Relaxed surfaces of ScMoSi (P-62m)

Miller indices refer to the conventional cell with roughly a = 7.0 Å, c = 3.6 Å. A slab's termination, or an adsorbate's site, needn't be the most stable one. Unless it was free, the lattice is the bulk crystal's, which may come from another functional.

A (11-20) slab (18 Mo, 18 Sc and 18 Si atoms), relaxed in RPBE with the first 28 atoms held:
54
Lattice="7.242 0 0 0 12.1618 0 0 0 24.6429" pbc="T T F"
Mo 0.508 7.898 6.096
Mo 3.128 7.889 6.102
Si 5.442 6.678 6.496
Mo 3.884 4.689 6.591
Mo 6.994 4.688 6.583
Si 1.814 5.983 6.926
Si 3.7 2.159 7.19
Si 7.159 2.158 7.189
Si 0.123 10.003 7.278
Si 3.495 9.998 7.278
Sc 1.81 0.087 7.806
Sc 5.427 12.11 7.81
Sc 1.809 3.615 8.579
Mo 3.751 5.969 8.603
Mo 7.105 5.964 8.596
Sc 1.805 8.339 8.626
Sc 5.432 8.53 8.572
Sc 5.433 3.559 8.697
Mo 0 1.571 9.711
Mo 3.621 1.571 9.711
Mo 0 10.591 9.711
Mo 3.621 10.591 9.711
Si 1.811 0 10.618
Si 5.432 0 10.618
Si 0 4.054 10.618
Si 3.621 4.054 10.618
Si 0 8.108 10.618
Si 3.621 8.108 10.618
Sc 1.8 6.08 11.313
Sc 5.441 6.072 11.312
Sc 1.81 2.427 12.03
Sc 1.805 9.74 12.019
Sc 5.437 9.745 12.036
Sc 5.429 2.418 12.051
Mo 3.624 0.006 12.438
Mo 7.238 0.011 12.442
Mo 3.608 4.472 13.189
Mo 3.614 7.707 13.187
Mo 0.004 4.582 13.465
Mo 7.24 7.59 13.47
Si 5.225 6.087 14.045
Si 3.608 2.003 14.12
Si 2.011 6.091 14.063
Si 7.241 10.139 14.15
Si 3.619 10.171 14.114
Si 0.007 2.035 14.156
Sc 1.8 0.005 14.687
Sc 5.439 0.008 14.684
Sc 5.312 3.715 15.45
Sc 1.921 3.717 15.458
Mo 7.229 6.09 15.511
Sc 1.925 8.463 15.456
Sc 5.311 8.461 15.454
Mo 3.632 6.089 15.954

A (11-20) slab (18 Mo, 18 Sc and 18 Si atoms), relaxed in RPBE with the first 26 atoms held:
54
Lattice="7.242 0 0 0 12.1618 0 0 0 24.6429" pbc="T T F"
Mo 3.629 6.084 6.176
Mo 7.232 6.086 6.622
Sc 1.922 3.703 6.691
Sc 5.313 3.704 6.697
Sc 1.925 8.466 6.686
Sc 5.312 8.463 6.687
Sc 1.8 0.004 7.463
Sc 5.441 0.007 7.465
Si 0.004 2.032 8.006
Si 3.614 2 8.042
Si 7.237 10.136 8.003
Si 3.624 10.17 8.033
Si 2.012 6.087 8.064
Si 5.224 6.084 8.078
Mo 0.004 4.581 8.674
Mo 7.241 7.587 8.665
Mo 3.61 4.47 8.95
Mo 3.615 7.703 8.947
Mo 0 0 9.711
Mo 3.621 0 9.711
Sc 1.811 2.415 10.131
Sc 5.432 2.415 10.131
Sc 1.811 9.747 10.131
Sc 5.432 9.747 10.131
Sc 1.811 6.081 10.803
Sc 5.432 6.081 10.803
Si 0.018 4.08 11.464
Si 3.6 4.053 11.511
Si 3.638 8.143 11.503
Si 7.229 8.112 11.455
Si 1.818 12.123 11.497
Si 5.425 12.16 11.506
Mo 0.029 1.434 12.493
Mo 3.592 1.439 12.527
Mo 3.632 10.657 12.535
Mo 7.234 10.659 12.509
Sc 5.441 3.509 13.399
Sc 1.802 3.578 13.534
Mo 3.766 5.947 13.521
Mo 7.089 5.945 13.529
Sc 1.796 8.338 13.499
Sc 5.44 8.528 13.556
Sc 1.806 0.061 14.414
Sc 5.434 12.088 14.409
Si 0.124 9.972 14.906
Si 3.491 9.953 14.916
Si 3.698 2.167 14.973
Si 7.165 2.152 14.963
Si 1.812 5.947 15.168
Mo 3.906 4.683 15.531
Mo 6.972 4.674 15.535
Si 5.444 6.684 15.625
Mo 0.513 7.848 16.042
Mo 3.122 7.828 16.046

A (11-20) slab with CO added as an adsorbate (1 C, 18 Mo, 1 O, 18 Sc and 18 Si atoms), relaxed in RPBE with the first 28 atoms held:
56
Lattice="7.242 0 0 0 12.1618 0 0 0 24.6429" pbc="T T F"
Mo 0.508 7.898 6.096
Mo 3.128 7.889 6.102
Si 5.442 6.678 6.496
Mo 3.884 4.689 6.591
Mo 6.994 4.688 6.583
Si 1.814 5.983 6.926
Si 3.7 2.159 7.19
Si 7.159 2.158 7.189
Si 0.123 10.003 7.278
Si 3.495 9.998 7.278
Sc 1.81 0.087 7.806
Sc 5.427 12.11 7.81
Sc 1.809 3.615 8.579
Mo 3.751 5.969 8.603
Mo 7.105 5.964 8.596
Sc 1.805 8.339 8.626
Sc 5.432 8.53 8.572
Sc 5.433 3.559 8.697
Mo 0 1.571 9.711
Mo 3.621 1.571 9.711
Mo 0 10.591 9.711
Mo 3.621 10.591 9.711
Si 1.811 0 10.618
Si 5.432 0 10.618
Si 0 4.054 10.618
Si 3.621 4.054 10.618
Si 0 8.108 10.618
Si 3.621 8.108 10.618
Sc 1.804 6.093 11.345
Sc 5.44 6.079 11.257
Sc 1.801 2.442 12.022
Sc 1.812 9.729 12.015
Sc 5.438 9.738 12.046
Sc 5.434 2.427 12.052
Mo 0 0.008 12.433
Mo 3.622 0.019 12.421
Mo 3.569 4.484 13.208
Mo 0.052 4.498 13.273
Mo 3.616 7.657 13.258
Mo 0.006 7.599 13.516
Si 5.348 6.005 13.905
Si 0.014 2.026 14.132
Si 3.6 2.021 14.131
Si 1.904 6.047 14.145
Si 0.043 10.166 14.143
Si 3.591 10.187 14.087
Sc 1.81 0.028 14.696
Sc 5.432 0.024 14.663
Sc 1.815 3.703 15.437
Sc 5.38 3.724 15.391
Sc 1.944 8.498 15.504
Sc 5.359 8.658 15.486
Mo 7.066 6.308 15.654
Mo 3.883 6.169 15.914
C 5.282 6.925 17.024
O 6.308 7.654 17.369

A (11-20) slab with CO added as an adsorbate (1 C, 18 Mo, 1 O, 18 Sc and 18 Si atoms), relaxed in RPBE with the first 28 atoms held:
56
Lattice="7.242 0 0 0 12.1618 0 0 0 24.6429" pbc="T T F"
Mo 0.508 7.898 6.096
Mo 3.128 7.889 6.102
Si 5.442 6.678 6.496
Mo 3.884 4.689 6.591
Mo 6.994 4.688 6.583
Si 1.814 5.983 6.926
Si 3.7 2.159 7.19
Si 7.159 2.158 7.189
Si 0.123 10.003 7.278
Si 3.495 9.998 7.278
Sc 1.81 0.087 7.806
Sc 5.427 12.11 7.81
Sc 1.809 3.615 8.579
Mo 3.751 5.969 8.603
Mo 7.105 5.964 8.596
Sc 1.805 8.339 8.626
Sc 5.432 8.53 8.572
Sc 5.433 3.559 8.697
Mo 0 1.571 9.711
Mo 3.621 1.571 9.711
Mo 0 10.591 9.711
Mo 3.621 10.591 9.711
Si 1.811 0 10.618
Si 5.432 0 10.618
Si 0 4.054 10.618
Si 3.621 4.054 10.618
Si 0 8.108 10.618
Si 3.621 8.108 10.618
Sc 1.802 6.081 11.326
Sc 5.439 6.072 11.328
Sc 1.808 2.437 12.022
Sc 5.431 2.428 12.042
Sc 1.789 9.732 12.016
Sc 5.453 9.738 12.032
Mo 3.624 0.021 12.41
Mo 7.237 0.002 12.431
Mo 3.608 4.462 13.228
Mo 3.619 7.726 13.212
Mo 0.003 4.59 13.492
Mo 7.237 7.602 13.515
Si 3.618 10.195 14.043
Si 0.007 2.017 14.134
Si 3.609 1.985 14.104
Si 2.011 6.115 14.076
Si 5.223 6.107 14.07
Si 7.24 10.146 14.174
Sc 1.798 0.011 14.676
Sc 5.441 0.015 14.672
Sc 1.88 3.637 15.45
Sc 5.356 3.633 15.443
Mo 7.236 6.035 15.523
Sc 1.955 8.57 15.531
Sc 5.283 8.569 15.53
Mo 3.62 6.118 15.98
C 3.622 7.688 17.044
O 3.624 8.941 17.28
